Relaxed structures: Ba2CuO2F

In Ba2CuO2F, every Cu atom was replaced by Ag or Au. Each began in the structure of Ba2CuO2F, and the atoms and the lattice relaxed within its symmetry.

Ba2CuO2F (R-3m), relaxed in optB86b-vdW (VASP):
{"group": "R-3m", "cell": {"a": 4.198, "c": 25.183}, "sites": [["Ba", "6c", 0, 0, 0.2325], ["Cu", "3a", 0, 0, 0], ["F", "3b", 0, 0, 0.5], ["O", "6c", 0, 0, 0.0718]]}

Ba2CuO2F (R-3m), relaxed in LDA+U (SIESTA):
{"group": "R-3m", "cell": {"a": 4.143, "c": 24.592}, "sites": [["Ba", "6c", 0, 0, 0.2308], ["Cu", "3a", 0, 0, 0], ["F", "3b", 0, 0, 0.5], ["O", "6c", 0, 0, 0.0727]]}

Ba2AgO2F (R-3m), relaxed in optB86b-vdW (VASP):
{"group": "R-3m", "cell": {"a": 4.168, "c": 26.71}, "sites": [["Ag", "3a", 0, 0, 0], ["Ba", "6c", 0, 0, 0.2295], ["F", "3b", 0, 0, 0.5], ["O", "6c", 0, 0, 0.0759]]}

Ba2AgO2F (R-3m), relaxed in r2SCAN+rVV10 (VASP):
{"group": "R-3m", "cell": {"a": 4.18, "c": 26.25}, "sites": [["Ag", "3a", 0, 0, 0], ["Ba", "6c", 0, 0, 0.2286], ["F", "3b", 0, 0, 0.5], ["O", "6c", 0, 0, 0.077]]}

Ba2AgO2F (R-3m), relaxed in LDA+U (SIESTA):
{"group": "R-3m", "cell": {"a": 4.124, "c": 25.969}, "sites": [["Ag", "3a", 0, 0, 0], ["Ba", "6c", 0, 0, 0.2281], ["F", "3b", 0, 0, 0.5], ["O", "6c", 0, 0, 0.077]]}

Ba2AuO2F (R-3m), relaxed in optB86b-vdW (VASP):
{"group": "R-3m", "cell": {"a": 4.269, "c": 25.164}, "sites": [["Au", "3a", 0, 0, 0], ["Ba", "6c", 0, 0, 0.2297], ["F", "3b", 0, 0, 0.5], ["O", "6c", 0, 0, 0.08]]}
